Relaxed surfaces of SbTeI (Pnma)

Miller indices refer to the conventional cell with roughly a = 9.2 Å, b = 4.2 Å, c = 11.0 Å. A slab's termination, or an adsorbate's site, needn't be the most stable one. Unless it was free, the lattice is the bulk crystal's, which may come from another functional.

A (101) slab (8 I, 8 Sb and 8 Te atoms), relaxed in r2SCAN+D4:
24
Lattice="4.2762 0 0 0 14.3587 0 0 0 26.2311" pbc="T T F"
I 3.207 3.858 7.13
I 1.069 11.285 7.492
Sb 3.207 8.957 7.947
Te 1.069 0.612 7.983
Te 1.069 7.015 8.724
Sb 1.069 3.118 9.322
Sb 3.207 13.871 9.737
Te 3.207 9.872 10.605
Te 3.207 1.978 11.098
Sb 1.069 7.939 11.406
I 3.207 5.593 11.737
I 1.069 13.057 12.036
I 3.207 9.755 14.195
I 1.069 2.86 14.494
Sb 3.207 0.515 14.825
Te 1.069 6.475 15.133
Te 1.069 12.94 15.626
Sb 1.069 8.941 16.494
Sb 3.207 5.335 16.909
Te 3.207 1.438 17.507
Te 3.207 7.841 18.248
Sb 1.069 13.856 18.284
I 3.207 11.527 18.739
I 1.069 4.595 19.101

A (100) slab (8 I, 8 Sb and 8 Te atoms), relaxed in r2SCAN+D4:
24
Lattice="4.2762 0 0 0 11.0173 0 0 0 31.3459" pbc="T T F"
Te 1.069 10.541 7.137
Sb 3.207 1.506 7.846
I 3.207 7.487 8.561
I 1.069 3.601 8.946
Sb 1.069 9.442 9.753
Te 3.207 0.449 10.436
Te 1.069 5.988 11.735
Sb 3.207 4.008 12.346
I 3.207 9.062 13.118
I 1.069 1.981 13.62
Sb 1.069 7.006 14.381
Te 3.207 5.031 14.994
Te 1.069 10.54 16.352
Sb 3.207 1.498 16.965
I 3.207 7.489 17.726
I 1.069 3.554 18.228
Sb 1.069 9.517 19
Te 3.207 0.479 19.611
Te 1.069 5.958 20.91
Sb 3.207 3.933 21.593
I 3.207 9.11 22.4
I 1.069 1.979 22.785
Sb 1.069 7.015 23.5
Te 3.207 5.032 24.209

A (201) slab (12 I, 12 Sb and 12 Te atoms), relaxed in r2SCAN+D4 with the first 14 atoms held:
36
Lattice="4.2762 0 0 0 23.8813 0 0 0 28.1114" pbc="T T F"
Sb 3.207 0.986 11.388
I 1.069 3.357 11.746
I 1.069 13.836 12.356
Te 3.207 17.2 12.475
Te 1.069 6.681 13.345
I 3.207 10.045 13.464
I 3.207 20.525 14.074
Te 3.207 1.077 14.223
Sb 1.069 22.896 14.432
Sb 3.207 5.082 14.666
Sb 1.069 8.634 15.402
Sb 3.207 14.702 15.636
Te 1.069 12.638 15.845
I 1.069 17.073 15.994
Sb 3.207 11.134 7.259
Te 1.069 9.036 7.361
I 1.069 13.494 7.502
Te 1.069 16.851 9.085
I 3.207 20.194 9.248
I 3.207 6.752 9.818
Te 3.207 11.149 10.054
Sb 1.069 9.014 10.198
Sb 3.207 15.268 10.419
Sb 1.069 18.826 11.126
Te 1.069 22.781 11.599
I 1.069 3.684 16.533
Te 3.207 7.034 16.728
Te 1.069 20.346 17.541
I 3.207 23.829 17.667
I 3.207 10.398 18.39
Te 3.207 14.83 18.468
Sb 1.069 12.742 18.655
Sb 3.207 18.759 18.958
Sb 1.069 22.34 19.506
I 1.069 17.437 20.848
Te 3.207 20.796 20.934

A (102) slab (12 I, 12 Sb and 12 Te atoms), relaxed in r2SCAN+D4 with the first 21 atoms held:
36
Lattice="4.2762 0 0 0 21.4604 0 0 0 32.1844" pbc="T T F"
I 1.069 2.009 11.867
I 3.207 11.549 13
Sb 3.207 21.35 12.987
Sb 3.207 5.132 13.192
Te 3.207 7.925 13.688
I 3.207 16.313 14.005
Te 1.069 19.814 14.381
Te 3.207 1.646 15.214
I 1.069 5.147 15.59
Te 1.069 13.536 15.907
Sb 1.069 16.328 16.403
Sb 1.069 0.111 16.607
I 1.069 9.911 16.595
Sb 3.207 7.791 17.715
I 3.207 19.451 17.728
Sb 3.207 13.034 17.919
Te 3.207 15.827 18.415
I 3.207 2.755 18.732
Te 1.069 6.256 19.108
Te 3.207 9.549 19.941
I 1.069 13.05 20.317
I 1.069 15.61 7.156
Sb 3.207 13.616 8.251
I 3.207 8.391 9.329
Te 1.069 11.952 9.615
Te 3.207 15.262 10.53
Te 1.069 5.633 11.182
Sb 1.069 8.442 11.633
Sb 1.069 13.639 11.861
Te 1.069 21.396 20.669
Sb 1.069 2.705 21.133
Sb 1.069 7.981 21.315
I 3.207 5.872 22.467
Sb 3.207 20.953 22.774
Te 3.207 2.282 23.179
I 1.069 20.887 25.037

A (103) slab (16 I, 16 Sb and 16 Te atoms), relaxed in r2SCAN+D4:
48
Lattice="4.2762 0 0 0 29.7408 0 0 0 31.2639" pbc="T T F"
I 3.207 28.254 7.015
I 1.069 14.568 7.503
Sb 3.207 12.718 8.83
Sb 1.069 28.666 9.241
Te 1.069 25.854 9.416
I 3.207 7.632 10.344
Te 1.069 11.229 10.377
Te 3.207 14.614 10.908
I 1.069 22.516 10.912
Te 3.207 28.66 11.392
Sb 3.207 25.852 11.503
Sb 1.069 13.161 12.421
Te 1.069 5.121 12.539
Sb 3.207 20.7 12.472
Sb 1.069 7.968 12.626
I 1.069 1.505 13.825
I 3.207 11.217 13.789
I 1.069 26.297 13.87
Te 1.069 19.412 14.115
I 3.207 16.002 14.243
Te 3.207 22.824 14.311
Sb 3.207 4.918 14.596
Te 3.207 7.727 14.733
Sb 3.207 29.376 15.287
Sb 1.069 21.552 15.977
Te 1.069 13.46 16.531
Sb 1.069 16.27 16.668
I 1.069 5.186 17.021
Te 1.069 28.104 16.953
Te 3.207 1.775 17.149
I 3.207 19.682 17.439
I 3.207 24.631 17.394
I 1.069 9.971 17.475
Sb 3.207 13.219 18.638
Te 3.207 16.067 18.725
Sb 1.069 0.488 18.792
Sb 3.207 8.026 18.843
Sb 1.069 25.076 19.761
Te 1.069 22.268 19.872
Te 1.069 6.573 20.356
I 3.207 28.413 20.352
Te 3.207 9.959 20.887
I 1.069 13.556 20.92
Te 3.207 25.074 21.847
Sb 3.207 22.262 22.023
Sb 1.069 8.47 22.434
I 3.207 6.619 23.761
I 1.069 22.674 24.249

A (001) slab (4 I, 4 Sb and 4 Te atoms), relaxed in r2SCAN+D4:
12
Lattice="4.2762 0 0 0 9.2083 0 0 0 26.8807" pbc="T T F"
I 1.069 0.217 7.143
Sb 3.207 8.275 9.103
Te 3.207 1.655 10.212
Te 1.069 7.565 11.13
Sb 1.069 0.963 12.184
I 3.207 4.347 12.629
I 3.207 8.951 14.252
Sb 1.069 5.567 14.697
Te 1.069 2.96 15.751
Te 3.207 6.259 16.669
Sb 3.207 3.671 17.778
I 1.069 4.821 19.738
